Relaxed structures: La3Sn4Bi

In La3Sn4Bi, one Sn atom in 16 was replaced by Mg, Ga or Pb. All runs used one cell of 32 atoms, in which the atoms and the lattice relaxed.

La3Sn4Bi (I4/mcm), relaxed in HSE12s:
{"group": "I4/mcm", "cell": {"a": 8.748, "c": 12.643}, "sites": [["Bi", "4c", 0, 0, 0], ["La", "4a", 0, 0, 0.25], ["La", "8h", 0.1614, 0.3386, 0], ["Sn", "16l", 0.1391, 0.3609, 0.3184]]}

Mg substituting for Sn in La3Sn4Bi (I4/mcm), 1 in 16, relaxed in r2SCAN:
32
Lattice="-0.0112 8.7924 0.0113 8.7924 -0.0112 0.0113 -0.0162 -0.0162 -12.5865" pbc="T T T"
La 2.918 1.34 -12.559
La 7.378 2.976 -12.55
La 1.406 5.807 -12.568
La 5.731 7.308 -12.548
Sn 5.644 1.242 -10.258
Sn 1.303 3.182 -10.233
Sn 7.572 5.693 -10.222
Sn 3.067 7.469 -10.149
La -0.01 0.072 -9.495
La 4.462 4.381 -9.483
Sn 3.169 1.226 -8.601
Sn 7.645 3.243 -8.553
Mg 1.197 5.598 -8.599
Sn 5.617 7.559 -8.59
La 5.827 1.425 -6.343
La 1.387 2.921 -6.251
Bi 4.309 4.388 -6.344
La 3.005 7.407 -6.278
Bi -0.013 8.711 -6.344
La 7.311 5.778 -6.24
Sn 3.184 1.216 -3.981
Sn 7.537 3.135 -3.965
Sn 1.205 5.607 -4.028
Sn 5.606 7.575 -3.969
La 4.383 4.38 -3.178
La 8.77 8.774 -3.167
Sn 1.206 3.177 -2.271
Sn 7.568 5.596 -2.26
Sn 3.138 7.54 -2.288
Sn 5.606 1.204 -2.235
Bi 4.36 4.332 -0.031
Bi 8.723 8.751 -0.019

Mg substituting for Sn in La3Sn4Bi (I4/mcm), 1 in 16, relaxed in PBEsol:
32
Lattice="-0.0053 8.6535 0.0033 8.6535 -0.0053 0.0033 -0.0048 -0.0048 -12.3852" pbc="T T T"
La 2.904 1.311 -12.36
La 7.305 2.976 -12.352
La 1.388 5.717 -12.378
La 5.635 7.228 -12.357
Sn 5.571 1.241 -10.131
Sn 1.304 3.148 -10.102
Sn 7.472 5.628 -10.098
Sn 3.031 7.36 -10.025
La 0.006 0.081 -9.341
La 4.405 4.33 -9.337
Sn 3.105 1.246 -8.452
Sn 7.497 3.167 -8.43
Mg 1.21 5.54 -8.41
Sn 5.57 7.429 -8.449
La 5.727 1.398 -6.241
Bi 4.21 4.319 -6.249
La 3.001 7.33 -6.174
Bi 8.644 8.535 -6.246
La 1.332 2.865 -6.146
La 7.189 5.656 -6.143
Sn 1.208 5.538 -4.02
Sn 3.126 1.23 -3.927
Sn 7.403 3.074 -3.922
Sn 5.554 7.45 -3.924
La 0.002 0.002 -3.138
La 4.326 4.326 -3.135
Sn 3.072 7.402 -2.258
Sn 5.55 1.22 -2.175
Sn 1.222 3.116 -2.229
Sn 7.44 5.546 -2.225
Bi 4.295 4.262 -0.036
Bi 8.586 8.619 -0.033

Mg substituting for Sn in La3Sn4Bi (I4/mcm), 1 in 16, relaxed in HSE06:
32
Lattice="-0.0116 8.7543 0.0079 8.7543 -0.0116 0.0079 -0.0113 -0.0113 -12.5434" pbc="T T T"
La 2.902 1.333 -12.517
La 7.349 2.966 -12.515
La 1.405 5.788 -12.534
La 5.704 7.274 -12.51
Sn 5.638 1.255 -10.209
Sn 1.304 3.171 -10.2
Sn 7.543 5.675 -10.192
Sn 3.064 7.447 -10.119
La 0.005 0.072 -9.468
La 4.443 4.376 -9.46
Sn 3.156 1.235 -8.566
Sn 5.606 7.527 -8.558
Sn 7.597 3.214 -8.539
Mg 1.204 5.587 -8.549
La 5.811 1.428 -6.326
Bi 4.286 4.37 -6.331
La 3.001 7.384 -6.26
Bi -0.013 8.669 -6.331
La 1.375 2.905 -6.236
La 7.277 5.746 -6.228
Sn 3.17 1.222 -3.968
Sn 7.5 3.117 -3.954
Sn 1.207 5.59 -4.017
Sn 5.593 7.542 -3.961
La 4.367 4.361 -3.177
La 8.732 8.738 -3.169
Sn 1.205 3.16 -2.26
Sn 7.531 5.576 -2.252
Sn 3.121 7.504 -2.287
Sn 5.583 1.2 -2.214
Bi 4.335 4.306 -0.039
Bi 8.677 8.706 -0.031

Mg substituting for Sn in La3Sn4Bi (I4/mcm), 1 in 16, relaxed in HSE12s:
32
Lattice="-0.0102 8.7633 0.0086 8.7633 -0.0102 0.0086 -0.0124 -0.0124 -12.5613" pbc="T T T"
La 2.905 1.335 -12.533
La 7.357 2.97 -12.53
La 1.407 5.793 -12.549
La 5.711 7.282 -12.524
Sn 5.64 1.253 -10.224
Sn 1.305 3.172 -10.209
Sn 7.549 5.681 -10.201
Sn 3.069 7.456 -10.129
La 0.001 0.07 -9.48
La 4.447 4.378 -9.472
Sn 3.157 1.237 -8.584
Sn 7.606 3.219 -8.553
Mg 1.207 5.594 -8.565
Sn 5.613 7.534 -8.576
La 5.818 1.431 -6.334
Bi 4.288 4.375 -6.338
La 3.006 7.392 -6.267
Bi -0.012 8.675 -6.338
La 1.376 2.904 -6.245
La 7.281 5.753 -6.237
Sn 3.173 1.223 -3.968
Sn 7.508 3.121 -3.955
Sn 1.209 5.596 -4.02
Sn 5.6 7.55 -3.96
La 4.372 4.366 -3.18
La 8.743 8.748 -3.172
Sn 1.207 3.163 -2.269
Sn 7.539 5.584 -2.26
Sn 3.125 7.512 -2.293
Sn 5.591 1.205 -2.223
Bi 4.341 4.312 -0.038
Bi 8.689 8.718 -0.03

Ga substituting for Sn in La3Sn4Bi (I4/mcm), 1 in 16, relaxed in r2SCAN:
32
Lattice="-0.0176 8.7662 -0.0017 8.7662 -0.0176 -0.0017 0.0024 0.0024 -12.591" pbc="T T T"
La 7.361 2.969 -12.578
La 2.941 1.389 -12.536
La 5.763 7.315 -12.537
Sn 5.623 1.231 -10.29
Sn 1.236 3.257 -10.234
Sn 7.631 5.61 -10.236
Sn 3.051 7.443 -10.201
La 0.013 0.005 -9.448
La 4.379 4.388 -9.45
Sn 3.181 1.205 -8.591
Sn 7.534 3.142 -8.6
Ga 1.216 5.608 -8.611
Sn 5.58 7.555 -8.593
La 1.427 3.022 -6.365
La 7.396 5.801 -6.367
La 2.916 7.308 -6.382
Bi 0.011 0.036 -6.307
La 5.787 1.395 -6.292
Bi 4.411 4.385 -6.309
Sn 3.148 1.204 -4.027
Sn 7.56 3.168 -4.037
Sn 1.212 5.604 -3.992
Sn 5.578 7.522 -4.029
La 8.749 -0.015 -3.158
La 4.376 4.358 -3.158
Sn 5.575 1.183 -2.269
Sn 1.208 3.146 -2.291
Sn 7.52 5.583 -2.293
Sn 3.16 7.552 -2.28
Bi 4.365 4.347 -0.005
La 1.402 5.794 -0.037
Bi 8.721 8.739 -0.007

Ga substituting for Sn in La3Sn4Bi (I4/mcm), 1 in 16, relaxed in PBEsol:
32
Lattice="-0.0139 8.6275 -0.0009 8.6275 -0.0139 -0.0009 0.0013 0.0013 -12.3853" pbc="T T T"
La 7.265 2.944 -12.369
La 2.912 1.343 -12.336
La 5.65 7.219 -12.337
Sn 5.55 1.229 -10.145
Sn 1.24 3.18 -10.075
Sn 7.487 5.547 -10.076
Sn 2.995 7.316 -10.062
La 0.014 0.006 -9.292
La 4.313 4.321 -9.292
Sn 3.104 1.216 -8.444
Sn 7.396 3.075 -8.437
Ga 1.219 5.54 -8.448
Sn 5.523 7.411 -8.444
La 2.895 7.216 -6.27
Bi 0.013 0.04 -6.202
La 5.676 1.355 -6.191
La 1.388 2.997 -6.249
Bi 4.347 4.32 -6.203
La 7.304 5.694 -6.25
Sn 3.076 1.205 -3.986
Sn 7.413 3.092 -3.979
Sn 5.512 7.383 -3.987
Sn 1.216 5.537 -3.939
La 4.305 4.289 -3.104
La 8.596 8.612 -3.105
Sn 5.513 1.193 -2.223
Sn 1.212 3.071 -2.236
Sn 7.378 5.519 -2.237
Sn 3.089 7.409 -2.236
Bi 4.295 4.276 -0.003
La 1.361 5.682 -0.036
Bi 8.583 8.602 -0.004

Ga substituting for Sn in La3Sn4Bi (I4/mcm), 1 in 16, relaxed in HSE06:
32
Lattice="-0.0178 8.7282 -0.0025 8.7282 -0.0178 -0.0025 0.0036 0.0036 -12.5524" pbc="T T T"
La 2.924 1.377 -12.496
La 7.328 2.955 -12.542
La 5.732 7.279 -12.499
Sn 5.608 1.235 -10.254
Sn 1.239 3.23 -10.206
Sn 7.585 5.594 -10.208
Sn 3.036 7.409 -10.169
La 0.016 0.009 -9.422
La 4.364 4.371 -9.424
Sn 3.164 1.211 -8.564
Sn 7.497 3.124 -8.574
Ga 1.217 5.59 -8.581
Sn 5.566 7.519 -8.566
La 2.91 7.283 -6.359
Bi 0.016 0.042 -6.291
La 5.765 1.392 -6.275
La 1.426 3.013 -6.344
Bi 4.397 4.371 -6.293
La 7.368 5.781 -6.346
Sn 3.132 1.206 -4.013
Sn 7.521 3.148 -4.036
Sn 1.214 5.587 -3.978
Sn 5.561 7.487 -4.015
La 8.708 -0.015 -3.151
La 4.358 4.335 -3.151
Sn 5.556 1.183 -2.252
Sn 1.204 3.123 -2.285
Sn 7.479 5.559 -2.287
Sn 3.141 7.514 -2.273
Bi 4.341 4.321 -0.008
La 1.394 5.767 -0.044
Bi 8.676 8.696 -0.011

Ga substituting for Sn in La3Sn4Bi (I4/mcm), 1 in 16, relaxed in HSE12s:
32
Lattice="-0.0177 8.7372 -0.0014 8.7372 -0.0177 -0.0014 0.0021 0.0021 -12.5706" pbc="T T T"
La 7.335 2.957 -12.557
La 2.927 1.379 -12.514
La 5.738 7.287 -12.515
Sn 5.613 1.235 -10.264
Sn 1.24 3.231 -10.214
Sn 7.59 5.6 -10.216
Sn 3.04 7.417 -10.18
La 0.015 0.008 -9.435
La 4.368 4.375 -9.437
Sn 3.164 1.212 -8.583
Sn 7.504 3.127 -8.589
Ga 1.217 5.595 -8.596
Sn 5.572 7.523 -8.585
La 1.425 3.012 -6.35
La 7.372 5.785 -6.351
La 2.912 7.289 -6.368
Bi 0.014 0.039 -6.299
La 5.769 1.391 -6.285
Bi 4.399 4.373 -6.301
Sn 3.134 1.205 -4.015
Sn 7.527 3.149 -4.031
Sn 1.214 5.592 -3.979
Sn 5.565 7.493 -4.017
La 8.718 -0.017 -3.154
La 4.36 4.341 -3.154
Sn 5.563 1.186 -2.264
Sn 1.207 3.127 -2.291
Sn 7.487 5.566 -2.292
Sn 3.144 7.521 -2.28
Bi 4.346 4.327 -0.007
La 1.396 5.774 -0.039
Bi 8.686 8.706 -0.009

Pb substituting for Sn in La3Sn4Bi (I4/mcm), 1 in 16, relaxed in r2SCAN:
32
Lattice="0.0131 8.7889 -0.0011 8.7889 0.0131 -0.0011 0.0016 0.0016 -12.6709" pbc="T T T"
La 7.377 2.989 -12.669
La 1.43 5.818 -12.656
Sn 5.612 1.224 -10.373
Sn 1.226 3.168 -10.377
Sn 7.569 5.627 -10.378
Sn 3.219 7.607 -10.42
La 8.784 0.032 -9.519
La 4.42 4.396 -9.519
Sn 3.166 1.223 -8.647
Sn 7.583 3.195 -8.635
Pb 1.252 5.64 -8.581
Sn 5.624 7.567 -8.648
La 5.822 1.434 -6.356
La 1.409 2.932 -6.304
Bi 4.363 4.395 -6.347
La 7.333 5.81 -6.305
La 3.017 7.405 -6.276
Bi 8.796 8.764 -6.348
Sn 1.214 5.602 -4.067
Sn 3.191 1.231 -4.023
Sn 7.565 3.177 -4.031
Sn 5.632 7.592 -4.025
La 4.398 4.409 -3.174
La 0.021 8.786 -3.174
Sn 5.623 1.235 -2.29
Sn 1.222 3.185 -2.303
Sn 7.586 5.623 -2.304
Sn 3.185 7.573 -2.3
Bi 0.005 -0.001 -0.009
La 2.978 1.432 -0.015
Bi 4.4 4.406 -0.01
La 5.833 7.379 -0.016

Pb substituting for Sn in La3Sn4Bi (I4/mcm), 1 in 16, relaxed in PBEsol:
32
Lattice="0.0114 8.6524 -0.0019 8.6524 0.0114 -0.0019 0.0027 0.0027 -12.4592" pbc="T T T"
La 7.286 2.965 -12.46
La 1.388 5.708 -12.45
Sn 3.142 7.462 -10.255
Sn 5.548 1.227 -10.217
Sn 1.23 3.097 -10.223
Sn 7.429 5.562 -10.225
La 8.648 0.029 -9.358
La 4.349 4.327 -9.358
Sn 3.096 1.227 -8.487
Sn 7.44 3.12 -8.483
Sn 5.559 7.428 -8.489
Pb 1.25 5.57 -8.423
La 5.711 1.39 -6.247
La 1.366 2.907 -6.2
Bi 4.293 4.325 -6.239
La 7.239 5.698 -6.202
La 2.99 7.311 -6.179
Bi 8.657 8.625 -6.241
Sn 3.12 1.236 -3.966
Sn 7.425 3.105 -3.98
Sn 1.222 5.542 -4.014
Sn 5.568 7.452 -3.968
La 0.009 0.003 -3.119
La 4.334 4.341 -3.121
Sn 1.228 3.115 -2.253
Sn 7.447 5.56 -2.255
Sn 3.109 7.429 -2.252
Sn 5.56 1.239 -2.234
Bi 0.005 0 -0.007
La 2.953 1.388 -0.015
Bi 4.332 4.337 -0.009
La 5.72 7.285 -0.016

Pb substituting for Sn in La3Sn4Bi (I4/mcm), 1 in 16, relaxed in HSE06:
32
Lattice="0.0151 8.7482 -0.0033 8.7482 0.0151 -0.0033 0.0047 0.0047 -12.642" pbc="T T T"
La 7.349 2.982 -12.642
La 1.428 5.795 -12.628
Sn 1.23 3.156 -10.357
Sn 7.538 5.612 -10.361
Sn 3.206 7.573 -10.404
Sn 5.593 1.227 -10.349
La 8.748 0.038 -9.501
La 4.404 4.381 -9.501
Sn 3.149 1.223 -8.626
Sn 7.549 3.182 -8.619
Pb 1.254 5.62 -8.558
Sn 5.605 7.53 -8.629
La 5.797 1.431 -6.347
La 1.4 2.915 -6.289
Bi 4.338 4.374 -6.336
La 7.297 5.782 -6.293
La 3.007 7.374 -6.26
Bi 8.756 8.72 -6.339
Sn 1.212 5.578 -4.068
Sn 3.175 1.233 -4.014
Sn 7.526 3.16 -4.025
Sn 5.615 7.557 -4.017
La 4.38 4.391 -3.17
La 0.025 8.747 -3.17
Sn 5.601 1.235 -2.278
Sn 1.224 3.168 -2.298
Sn 7.55 5.605 -2.301
Sn 3.168 7.535 -2.296
Bi 0.006 0 -0.01
La 2.966 1.426 -0.016
Bi 4.382 4.388 -0.013
La 5.808 7.348 -0.019

Pb substituting for Sn in La3Sn4Bi (I4/mcm), 1 in 16, relaxed in HSE12s:
32
Lattice="0.0151 8.7588 -0.0032 8.7588 0.0151 -0.0032 0.0046 0.0046 -12.6559" pbc="T T T"
La 7.358 2.986 -12.656
La 1.428 5.8 -12.642
Sn 5.6 1.228 -10.356
Sn 1.232 3.158 -10.364
Sn 7.545 5.618 -10.367
Sn 3.209 7.581 -10.41
La 8.757 0.037 -9.511
La 4.409 4.385 -9.511
Sn 3.152 1.226 -8.641
Sn 7.557 3.185 -8.634
Pb 1.255 5.627 -8.574
Sn 5.612 7.539 -8.644
La 5.804 1.432 -6.353
La 1.401 2.92 -6.296
Bi 4.344 4.38 -6.342
La 7.307 5.788 -6.299
La 3.012 7.384 -6.266
Bi 8.767 8.731 -6.345
Sn 1.214 5.586 -4.065
Sn 3.178 1.236 -4.013
Sn 7.535 3.163 -4.025
Sn 5.623 7.565 -4.016
La 4.387 4.396 -3.173
La 0.024 8.758 -3.173
Sn 5.609 1.237 -2.287
Sn 1.226 3.171 -2.306
Sn 7.558 5.613 -2.31
Sn 3.171 7.543 -2.305
Bi 0.006 0 -0.01
La 2.97 1.427 -0.017
Bi 4.386 4.393 -0.013
La 5.814 7.357 -0.02
